Relaxed surfaces of HgIn2Se3 (Pmma)

Miller indices refer to the conventional cell with roughly a = 14.0 Å, b = 4.2 Å, c = 6.5 Å. A slab's termination, or an adsorbate's site, needn't be the most stable one. Unless it was free, the lattice is the bulk crystal's, which may come from another functional.

A (001) slab (4 Hg, 8 In and 12 Se atoms), relaxed in r2SCAN+rVV10:
24
Lattice="4.1192 0 0 0 14.1301 0 0 0 28.1039" pbc="T T F"
Se 2.06 8.156 8.621
Hg 2.06 10.598 8.6
Se 2.06 13.039 8.621
Se 0 3.533 9.905
In 0 7.985 10.434
In 0 13.21 10.434
Se 0 10.598 11.464
In 0 1.682 11.639
In 0 5.383 11.639
Se 2.06 1.447 13.247
Se 2.06 5.618 13.247
Hg 2.06 10.598 13.281
Hg 2.06 3.533 14.823
Se 2.06 8.512 14.856
Se 2.06 12.683 14.856
In 0 8.747 16.464
In 0 12.448 16.464
Se 0 3.533 16.64
In 0 0.92 17.67
In 0 6.145 17.67
Se 0 10.598 18.199
Se 2.06 1.091 19.483
Hg 2.06 3.533 19.504
Se 2.06 5.974 19.483

A (100) slab (2 Hg, 4 In and 6 Se atoms), relaxed in r2SCAN+rVV10 with the first 4 atoms held:
12
Lattice="4.1192 0 0 0 6.4058 0 0 0 26.3315" pbc="T T F"
In 0 5.836 11.994
Se 2.06 4.228 12.096
Se 0 0.945 14.235
Hg 2.06 2.727 14.235
Se 0 5.563 7.11
Hg 2.06 4.116 7.786
Se 2.06 2.091 9.304
In 0 0.486 9.384
Se 2.06 4.152 16.474
In 0 5.824 16.466
In 0 1.085 18.718
Se 2.06 1.839 19.999

A (201) slab (6 Hg, 12 In and 18 Se atoms), relaxed in r2SCAN+rVV10 with the first 14 atoms held:
36
Lattice="4.1192 0 0 0 19.0735 0 0 0 28.2231" pbc="T T F"
Se 2.06 2.942 11.562
Se 2.06 18.572 11.916
Se 0 6.623 12.439
In 0 3.945 12.822
Se 2.06 10.413 13.435
In 0 14.248 13.667
Hg 2.06 7.82 13.759
Hg 2.06 17.997 14.464
In 0 11.569 14.556
Se 2.06 15.404 14.789
In 0 2.798 15.401
Se 0 0.12 15.784
Se 2.06 7.244 16.308
Se 2.06 3.802 16.661
Se 2.06 16.229 7.239
Se 0 1.184 7.702
In 0 17.648 8.245
Se 2.06 6.62 8.692
Se 2.06 11.79 9.042
Hg 2.06 1.838 9.21
Hg 2.06 14.456 9.162
In 0 7.502 9.893
In 0 10.388 9.901
In 0 17.303 10.931
Se 0 14.679 11.08
Se 0 11.138 17.143
In 0 8.514 17.292
In 0 15.429 18.322
In 0 18.315 18.33
Hg 2.06 4.906 19.013
Hg 2.06 11.361 19.061
Se 2.06 14.027 19.181
Se 2.06 0.123 19.532
In 0 8.169 19.978
Se 0 5.56 20.521
Se 2.06 9.587 20.984
